Relaxed crystal structures

PbMoO4 (P213), relaxed in r2SCAN:
{"group": "P2_13", "cell": {"a": 7.351}, "sites": [["Pb", "4a", 0.8516, 0.8516, 0.8516], ["Mo", "4a", 0.1691, 0.1691, 0.1691], ["O", "4a", 0.3089, 0.3089, 0.3089], ["O", "12b", 0.8681, 0.7808, 0.5399]]}

InAsO4 (P3121), relaxed in PBEsol:
{"group": "P3_121", "cell": {"a": 5.092, "c": 12.16}, "sites": [["In", "3a", 0.4437, 0, "1/3"], ["As", "3b", 0.4325, 0, "5/6"], ["O", "6c", 0.399, 0.3571, 0.3859], ["O", "6c", 0.3856, 0.3022, 0.8591]]}

CsTcO4 (I41/a), relaxed in PBEsol:
{"group": "I4_1/a", "origin": 2, "cell": {"a": 5.999, "c": 13.988}, "sites": [["Cs", "4a", 0, 0.25, 0.125], ["Tc", "4b", 0, 0.25, 0.625], ["O", "16f", 0.0914, -0.0338, 0.3047]]}

KTcO4 (Pnma), relaxed in r2SCAN:
{"group": "Pnma", "cell": {"a": 5.368, "b": 5.696, "c": 13.098}, "sites": [["K", "4c", 0.0214, 0.75, 0.1304], ["Tc", "4c", 0.0286, 0.25, 0.3819], ["O", "4c", 0.3418, 0.25, 0.4101], ["O", "4c", 0.8604, 0.25, 0.493], ["O", "8d", 0.9545, 0.0058, 0.3119]]}

SnWO4 (P213), relaxed in PBE0:
{"group": "P2_13", "cell": {"a": 7.562}, "sites": [["Sn", "4a", 0.8244, 0.8244, 0.8244], ["W", "4a", 0.1657, 0.1657, 0.1657], ["O", "4a", 0.2987, 0.2987, 0.2987], ["O", "12b", 0.8543, 0.7675, 0.5455]]}
